Relaxed structures: PtGe on InGaAs2(110)

The contact is strained to fit the semiconductor's face, in one or more orientations, and the learned potential PET-MAD chose the terminations. DFT then relaxed each cell, with the semiconductor's middle held.

A periodic cell with two interfaces (As26Ga14Ge16In14Pt18), relaxed in r2SCAN:
88
Lattice="4.1541 5.9201 0 -4.1541 5.9201 0 -2.7211 -1.0883 39.7805" pbc="T T T"
Ga -4.154 5.92 1.038
Ga 0 5.92 1.038
As -2.077 7.283 1.038
As 2.077 7.283 1.038
In -2.077 2.96 3.116
As 0 4.557 3.116
In -2.077 8.88 3.116
As 0 10.478 3.116
Ga -4.154 5.92 5.193
Ga 0 5.92 5.193
As -2.077 7.283 5.193
As 2.077 7.283 5.193
As -0.016 4.518 7.202
As -0.014 10.466 7.235
In -2.1 2.927 7.312
In -2.082 8.845 7.326
Ga -0.03 5.873 9.227
Ga -4.175 5.99 9.224
As 2.025 7.279 9.413
As -2.077 7.293 9.453
As -0.036 4.441 11.223
As -0.052 10.377 11.206
In -2.132 2.834 11.681
In -2.095 8.737 11.773
Ga -0.128 6.153 12.926
Ga -4.196 6.188 12.965
Pt 1.955 7.251 13.913
Pt 0.16 9.631 13.909
Pt -2.163 7.271 14.072
Ge -0.102 2.734 14.642
Ge 2.632 5.138 15.112
Pt 0.011 5.127 15.188
Ge -2.55 5.055 15.41
Ge -0.089 7.817 15.482
Pt -4.21 6.884 16.388
Pt -2.404 9.102 16.55
Ge -0.212 5.518 17.604
Ge -1.713 2.102 17.875
Pt -0.006 8.136 17.905
Ge -0.99 10.72 17.857
Pt -2.668 4.769 18.01
Ge -2.5 7.325 18.308
Pt -0.167 3.565 19.208
Pt 1.53 5.981 19.342
Ge -0.363 8.276 20.347
Ge -1.902 4.769 20.583
Pt -4.351 4.928 20.609
Ge -1.103 1.567 20.674
Pt -2.798 7.576 20.855
Ge 1.478 4.208 21.13
Pt -0.247 6.223 21.765
Pt -2.755 2.715 22.094
Ge -4.679 5.024 23.057
Ge -1.97 7.468 23.29
Pt -0.361 1.618 23.37
Ge -1.171 4.238 23.357
Pt 1.259 4.235 23.666
Ge 1.268 6.885 23.888
Pt -0.298 8.9 24.565
Pt -2.83 5.496 24.677
In -0.488 1.886 26.045
In -1.261 7.044 26.206
As -2.572 9.551 26.153
As -2.662 3.636 26.262
Ga 1.526 4.873 28.305
As -4.783 6.316 28.274
Ga -2.821 4.784 28.46
As -0.656 6.062 28.485
In -0.637 1.916 30.396
As -2.698 9.424 30.396
As -2.759 3.453 30.511
In -0.667 7.78 30.469
Ga -2.738 4.843 32.543
Ga 1.448 4.833 32.503
As -4.797 6.228 32.485
As -0.647 6.177 32.528
In -0.644 1.872 34.588
As -2.721 3.469 34.588
In -0.644 7.792 34.588
As -2.721 9.389 34.588
Ga -2.721 4.832 36.665
Ga 1.433 4.832 36.665
As -4.798 6.194 36.665
As -0.644 6.194 36.665
In -0.644 1.872 38.742
As -2.721 3.469 38.742
In -0.644 7.792 38.742
As -2.721 9.389 38.742

A periodic cell with two interfaces (As48Ga24Ge46In26Pt48), relaxed in r2SCAN:
192
Lattice="8.3083 0 0 0 11.8402 0 -1.4326 5.1199 41.7693" pbc="T T T"
As 2.077 1.363 1.038
As 6.231 1.363 1.038
Ga 0 5.92 1.038
Ga 4.154 5.92 1.038
As 2.077 7.283 1.038
As 6.231 7.283 1.038
Ga 0 11.84 1.038
Ga 4.154 11.84 1.038
In 2.077 2.96 3.116
In 6.231 2.96 3.116
As 0 4.557 3.116
As 4.154 4.557 3.116
In 2.077 8.88 3.116
In 6.231 8.88 3.116
As 0 10.477 3.116
As 4.154 10.477 3.116
As 2.077 1.363 5.193
As 6.231 1.363 5.193
Ga 0 5.92 5.193
Ga 4.154 5.92 5.193
As 2.077 7.283 5.193
As 6.231 7.283 5.193
Ga 0 11.84 5.193
Ga 4.154 11.84 5.193
In 2.094 3.046 7.194
As -0.042 4.503 7.18
In 6.205 2.877 7.32
As 4.2 4.564 7.254
In 2.141 8.867 7.283
In 6.257 8.896 7.319
As 0.062 10.446 7.288
As 4.167 10.5 7.297
Ga 0.028 5.875 9.182
As 6.196 1.173 9.331
As 2.014 1.55 9.309
Ga 0.041 11.837 9.339
Ga 4.155 5.867 9.363
As 2.088 7.241 9.353
As 6.276 7.239 9.406
Ga 3.949 11.886 9.366
As 4.751 4.292 11.239
In 6.866 2.689 11.325
As 0.284 4.641 11.28
As 3.068 10.906 11.482
In 2.127 2.832 11.638
In 2.367 8.279 11.758
As 0.575 11.335 11.809
In 7.12 7.67 11.869
Ge 5.551 5.62 13.23
Pt 0.188 9.419 13.405
In 5.737 9.635 13.45
Pt -0.014 13.263 13.399
Pt 3.979 3.559 13.543
Pt -0.229 5.641 13.497
Pt 4.027 11.613 13.634
Ge 5.723 13.395 13.65
Pt 4.035 7.48 13.693
Ge 2.337 5.609 14.118
Ge 2.367 13.43 14.277
Ge 2.53 9.473 14.397
Ge 0.131 3.551 14.962
Ge 0.165 7.53 15.127
Ge 0.153 11.4 15.129
Ge 5.172 3.611 15.819
Pt 2.65 3.548 15.94
Ge 5.213 7.516 15.884
Ge 5.184 11.479 15.905
Pt 6.833 5.556 16.025
Pt 6.903 9.55 16.025
Pt 6.866 13.484 15.977
Pt 2.659 7.458 16.096
Pt 2.65 11.429 16.066
Pt 0.338 3.572 17.507
Ge 1.98 5.512 17.614
Pt 4.483 5.507 17.618
Pt 0.329 7.544 17.62
Pt 4.493 9.425 17.633
Pt 0.339 11.513 17.628
Pt 4.495 13.382 17.612
Ge 2.002 13.464 17.626
Ge 1.994 9.491 17.68
Ge 7.013 5.534 18.459
Ge 6.997 9.496 18.488
Ge 6.996 13.47 18.457
Ge 4.729 3.536 19.201
Ge 4.723 7.466 19.213
Ge 4.718 11.431 19.195
Ge 1.415 3.557 19.96
Ge 1.424 7.485 20.012
Ge 1.417 11.464 20.002
Pt 7.258 3.588 20.065
Pt 3.049 5.503 20.087
Pt 7.244 7.524 20.07
Pt 3.051 9.46 20.116
Pt 7.228 11.492 20.072
Pt 3.053 13.419 20.1
Pt 4.817 3.532 21.674
Pt 0.602 5.551 21.71
Pt 4.849 7.438 21.67
Pt 0.637 9.508 21.672
Pt 4.832 11.401 21.654
Pt 0.62 13.449 21.684
Ge 6.451 9.434 21.763
Ge 6.44 13.43 21.78
Ge 6.453 5.496 21.872
Ge 3.139 13.5 22.546
Ge 3.154 5.564 22.567
Ge 3.161 9.515 22.573
Ge 0.834 3.58 23.31
Ge 0.874 7.48 23.316
Ge 0.874 11.459 23.271
Pt 3.382 7.583 24.148
Pt -0.764 9.374 24.1
Ge 5.877 11.473 24.087
Pt 3.379 11.564 24.098
Pt 3.351 3.624 24.167
Ge 5.833 3.596 24.239
Pt -0.78 13.367 24.162
Pt -0.821 5.449 24.332
Ge 5.863 7.46 24.254
Pt 5.207 9.633 25.649
Pt 1.095 11.321 25.709
Pt 0.957 3.446 25.771
Pt 1.027 7.348 25.786
Pt 5.194 13.488 25.751
Ge 2.687 5.422 25.91
Ge 2.724 9.396 25.86
Ge 2.668 13.425 25.851
Pt 5.236 5.789 26.105
Ge -0.655 9.392 26.536
Ge -0.676 13.43 26.651
Ge -0.623 5.598 26.878
Ge 5.456 11.413 27.482
Ge 5.349 3.502 27.637
Ge 2.243 7.548 28.125
Ge 5.482 7.554 28.137
Pt -0.364 11.364 28.055
As 2.12 11.439 28.149
Pt 3.682 13.441 28.141
Pt 3.532 5.29 28.243
Pt 3.852 9.49 28.162
Pt -0.541 3.495 28.287
Ge 1.924 15.214 28.299
Pt -0.248 7.774 28.353
Ga -0.918 9.736 29.796
In -0.797 13.147 29.984
As 5.041 6.177 30.242
As 4.812 12.831 30.307
Ga 7.088 4.711 30.377
As 0.454 6.559 30.444
Ga 3.991 10.532 30.378
Ga 2.571 5.302 30.514
In 4.851 7.908 32.329
As 6.839 9.692 32.263
In 0.574 13.809 32.312
As 2.836 9.648 32.399
In 0.648 8.153 32.472
In 4.7 14.196 32.494
As 2.534 15.623 32.451
As 6.913 15.56 32.63
Ga 2.664 5.13 34.515
As 0.632 6.528 34.52
As 4.772 6.462 34.505
Ga 2.811 10.997 34.489
Ga 6.898 11.079 34.473
As 0.717 12.351 34.485
As 4.815 12.436 34.466
Ga 6.868 5.168 34.551
In 0.644 8.08 36.577
In 4.799 8.08 36.577
As 2.721 9.677 36.577
As 6.876 9.677 36.577
In 0.644 14 36.577
In 4.799 14 36.577
As 2.721 15.597 36.577
As 6.876 15.597 36.577
Ga 2.721 5.12 38.654
Ga 6.876 5.12 38.654
As 0.644 6.483 38.654
As 4.799 6.483 38.654
Ga 2.721 11.04 38.654
Ga 6.876 11.04 38.654
As 0.644 12.403 38.654
As 4.799 12.403 38.654
In 0.644 8.08 40.731
In 4.799 8.08 40.731
As 2.721 9.677 40.731
As 6.876 9.677 40.731
In 0.644 14 40.731
In 4.799 14 40.731
As 2.721 15.597 40.731
As 6.876 15.597 40.731

A periodic cell with two interfaces (As35Ga19Ge32In19Pt35), relaxed in r2SCAN:
140
Lattice="0 5.9201 0 -12.4624 0 0 -5.4031 0.4296 40.252" pbc="T T T"
As -10.385 1.363 1.038
As -6.231 1.363 1.038
As -2.077 1.363 1.038
Ga -12.462 5.92 1.038
Ga -8.308 5.92 1.038
Ga -4.154 5.92 1.038
In -10.385 2.96 3.116
In -6.231 2.96 3.116
In -2.077 2.96 3.116
As -12.462 4.557 3.116
As -8.308 4.557 3.116
As -4.154 4.557 3.116
As -10.385 1.363 5.193
As -6.231 1.363 5.193
As -2.077 1.363 5.193
Ga -12.462 5.92 5.193
Ga -8.308 5.92 5.193
Ga -4.154 5.92 5.193
As -4.187 4.476 7.145
As -12.434 4.532 7.175
In -6.327 2.95 7.275
In -2.059 2.987 7.265
In -10.316 2.949 7.356
As -8.314 4.62 7.418
Ga -4.091 5.939 9.067
Ga -12.539 5.919 9.195
As -6.218 1.262 9.29
As -10.401 1.215 9.396
As -2.109 1.406 9.365
Ga -8.204 5.725 9.773
As -12.535 4.11 10.848
As -3.933 4.627 11.132
In -6.012 2.78 11.398
Pt -9.627 0.71 11.732
In -10.037 3.326 11.83
In -2.634 2.13 11.906
Pt -7.721 4.712 12.233
Ga -11.971 5.881 12.533
Pt -1.825 4.61 12.613
Ge -5.53 5.802 12.554
Pt -4.765 1.804 13.842
Ge -8.629 0.52 14.025
Pt -11.129 1.673 14.131
Ge -6.525 3.573 14.141
Ge -2.44 0.569 14.17
Ge -12.747 3.511 14.189
Pt -10.392 4.658 14.299
Pt -4.165 4.683 14.428
Pt -7.272 1.718 15.771
Pt -13.492 1.67 15.934
Ge -3.457 2.727 15.871
Ge -9.671 2.782 15.878
Pt -14.173 4.589 15.988
Pt -7.976 4.639 15.953
Ge -11.801 5.79 15.976
Ge -5.603 5.839 15.993
Ge -8.625 0.596 17.69
Ge -2.428 0.578 17.741
Pt -4.841 1.713 17.721
Ge -6.547 3.532 17.702
Pt -4.143 4.678 17.738
Pt -11.064 1.737 17.751
Ge -12.776 3.54 17.753
Pt -10.366 4.705 17.769
Pt -7.24 1.67 19.527
Ge -9.63 2.824 19.505
Ge -3.451 2.827 19.531
Pt -14.187 4.629 19.539
Pt -7.913 4.633 19.536
Ge -11.799 5.769 19.523
Ge -5.517 5.755 19.545
Pt -13.52 1.671 19.555
Ge -8.61 0.576 21.338
Pt -11.068 1.75 21.252
Pt -4.836 1.717 21.33
Ge -6.52 3.54 21.341
Pt -10.379 4.718 21.294
Ge -14.917 0.557 21.353
Ge -12.836 3.549 21.369
Pt -4.139 4.668 21.381
Ge -9.611 2.782 23.013
Pt -13.516 1.657 23.097
Pt -7.913 4.63 23.109
Ge -11.848 5.737 23.073
Pt -7.194 1.68 23.186
Ge -3.467 2.787 23.191
Ge -5.496 5.764 23.203
Pt -14.247 4.621 23.253
Pt -11.038 1.614 24.744
Pt -10.407 4.547 24.718
Ge -8.748 0.524 24.812
Ge -12.75 3.441 24.912
Ge -14.858 0.607 25.039
Ge -6.519 3.609 24.987
Pt -4.782 1.72 25.073
Pt -4.202 4.708 25.118
Pt -7.4 1.822 26.454
Ge -9.679 2.845 26.55
Pt -14.125 4.678 26.642
Pt -8.13 4.813 26.602
Pt -13.328 1.704 26.728
Ge -15.704 2.811 26.763
Ge -5.771 5.806 26.79
In -11.544 5.51 26.947
As -11.267 2.073 28.281
Ga -14.32 6.097 28.633
Ga -9.227 6.017 28.665
As -7.485 1.781 28.951
As -16.043 1.871 29.002
Ga -5.5 0.401 29.161
In -11.571 3.313 30.714
As -13.605 5.05 30.8
As -9.579 4.997 30.911
In -7.504 3.445 30.957
In -15.665 3.473 31.026
As -5.362 4.918 31.107
As -11.641 1.823 32.911
Ga -13.671 0.405 32.967
Ga -9.585 0.432 32.989
Ga -5.407 0.469 33.046
As -15.747 1.767 33
As -7.5 1.783 32.984
In -15.788 3.39 35.059
In -11.634 3.39 35.059
In -7.48 3.39 35.059
As -13.711 4.987 35.059
As -9.557 4.987 35.059
As -5.403 4.987 35.059
Ga -13.711 0.43 37.136
Ga -9.557 0.43 37.136
Ga -5.403 0.43 37.136
As -15.788 1.792 37.136
As -11.634 1.792 37.136
As -7.48 1.792 37.136
In -15.788 3.39 39.213
In -11.634 3.39 39.213
In -7.48 3.39 39.213
As -13.711 4.987 39.213
As -9.557 4.987 39.213
As -5.403 4.987 39.213

A periodic cell with two interfaces (As48Ga25Ge37In24Pt42), relaxed in r2SCAN:
176
Lattice="0 5.9201 0 -16.6166 0 0 -0.0608 1.5569 38.1609" pbc="T T T"
As -14.54 1.363 1.038
As -10.385 1.363 1.038
As -6.231 1.363 1.038
As -2.077 1.363 1.038
Ga -12.462 5.92 1.038
Ga -8.308 5.92 1.038
Ga -4.154 5.92 1.038
Ga 0 5.92 1.038
In -14.539 2.96 3.116
In -10.385 2.96 3.116
In -6.231 2.96 3.116
In -2.077 2.96 3.116
As -16.617 4.557 3.116
As -12.462 4.557 3.116
As -8.308 4.557 3.116
As -4.154 4.557 3.116
As -14.539 1.363 5.193
As -10.385 1.363 5.193
As -6.231 1.363 5.193
As -2.077 1.363 5.193
Ga -16.617 5.92 5.193
Ga -12.462 5.92 5.193
Ga -8.308 5.92 5.193
Ga -4.154 5.92 5.193
As -12.524 4.479 7.179
As -8.328 4.476 7.234
In -14.604 2.901 7.345
In -10.433 2.92 7.305
In -6.203 2.959 7.291
In -2.02 2.981 7.289
As -16.603 4.619 7.287
As -4.108 4.555 7.258
As -6.23 1.183 9.241
Ga -12.578 5.812 9.224
Ga -3.945 6.043 9.237
As -10.446 1.194 9.284
Ga -8.377 5.735 9.348
Ga -16.624 6.054 9.342
As -14.524 1.445 9.534
As -2.007 1.628 9.517
As -12.581 4.371 11.313
As -16.524 4.854 11.525
As -3.539 4.962 11.511
In -6.06 2.185 11.601
In -11.188 1.982 11.68
As -8.473 4.672 11.657
In -14.634 2.881 12.044
In -2.453 2.568 12.287
Pt -1.674 5.909 12.887
Pt -15.545 0.63 13.041
Ge -8.775 2.273 12.957
Ge -5.517 4.338 13.046
Ga -10.576 4.811 13.019
Pt -4.341 0.788 13.245
Pt -12.58 6.144 13.184
Pt -7.207 6.186 13.237
Ge -0.565 1.348 14.722
Pt -1.484 3.637 14.843
Ge -14.428 5.384 14.814
Pt -15.318 3.035 14.874
Ge -11.679 1.549 14.981
Pt -4.269 3.151 14.978
Pt -9.827 3.296 14.978
Ge -3.193 5.447 15.028
Ge -8.79 5.602 15.049
Ge -6.076 1.472 15.053
Pt -7.047 3.838 15.129
Pt -12.561 3.853 15.07
Ge -16.412 4.301 16.738
Pt -15.392 0.728 16.777
Pt -9.911 0.953 16.832
Ge -13.688 2.557 16.834
Ge -2.507 2.553 16.824
Pt -1.509 6.102 16.835
Ge -5.287 4.403 16.918
Pt -4.277 0.854 16.955
Ge -8.1 2.596 16.971
Ge -10.908 4.433 16.958
Pt -7.076 6.13 17.024
Pt -12.653 6.159 17.005
Pt -15.375 3.103 18.715
Pt -1.513 3.805 18.75
Ge -0.513 1.403 18.786
Pt -12.636 3.841 18.832
Ge -14.425 5.508 18.789
Ge -8.859 5.559 18.82
Ge -11.622 1.45 18.89
Ge -6.044 1.486 18.881
Pt -9.867 3.151 18.859
Pt -4.271 3.16 18.864
Pt -7.068 3.855 18.89
Ge -3.278 5.535 18.861
Pt -15.384 0.858 20.712
Ge -13.605 2.561 20.743
Ge -16.413 4.372 20.664
Pt -1.559 6.082 20.722
Pt -9.825 0.859 20.808
Pt -4.318 0.884 20.823
Ge -8.089 2.592 20.79
Ge -2.549 2.595 20.759
Ge -10.846 4.387 20.78
Ge -5.351 4.373 20.823
Pt -12.596 6.114 20.832
Pt -7.07 6.147 20.755
Ge -0.517 1.434 22.614
Pt -15.378 3.151 22.574
Ge -11.506 1.427 22.741
Pt -9.8 3.21 22.738
Pt -12.562 3.822 22.662
Pt -7.072 3.759 22.708
Pt -1.555 3.776 22.742
Ge -14.39 5.51 22.682
Ge -3.29 5.51 22.681
Ge -6.132 1.452 22.766
Ge -8.816 5.537 22.76
Pt -4.351 3.18 22.869
Ge -13.658 2.417 24.351
Ge -16.424 4.434 24.546
Pt -7.238 6.12 24.535
Pt -1.601 6.148 24.49
Ge -2.694 2.443 24.565
Pt -12.688 6.045 24.586
Pt -4.458 6.516 24.614
Pt -15.494 6.743 24.573
Ge -10.817 4.427 24.705
Pt -9.9 6.74 24.684
Ge -5.608 4.326 24.752
Pt -13.05 3.707 26.282
Ga -8.089 1.479 26.445
As -15.45 3.152 26.41
Ga -0.508 1.167 26.64
As -10.326 2.989 26.625
Ga -12.253 1.344 26.695
As -6.187 3.067 26.789
As -2.309 2.833 26.932
Ga -4.344 1.423 26.95
In -14.515 4.429 28.678
As -8.336 6.276 28.74
In -10.32 4.568 28.795
As -16.591 6.075 28.82
As -12.459 6.092 28.829
In -6.36 4.59 28.883
In -2.113 4.598 28.865
As -4.246 6.074 29
As -14.58 2.922 30.838
Ga -16.659 1.556 30.885
Ga -12.506 1.565 30.905
Ga -8.37 1.563 30.9
As -10.429 2.94 30.859
As -6.315 2.928 30.902
As -2.119 2.917 30.883
Ga -4.219 1.606 30.954
In -14.6 4.517 32.968
In -10.446 4.517 32.968
In -6.292 4.517 32.968
In -2.138 4.517 32.968
As -12.523 6.114 32.968
As -8.369 6.114 32.968
As -4.215 6.114 32.968
As -0.061 6.114 32.968
Ga -12.523 1.557 35.045
Ga -8.369 1.557 35.045
Ga -4.215 1.557 35.045
Ga -0.061 1.557 35.045
As -14.6 2.92 35.045
As -10.446 2.92 35.045
As -6.292 2.92 35.045
As -2.138 2.92 35.045
In -14.6 4.517 37.122
In -10.446 4.517 37.122
In -6.292 4.517 37.122
In -2.138 4.517 37.122
As -12.523 6.114 37.122
As -8.369 6.114 37.122
As -4.215 6.114 37.122
As -0.061 6.114 37.122
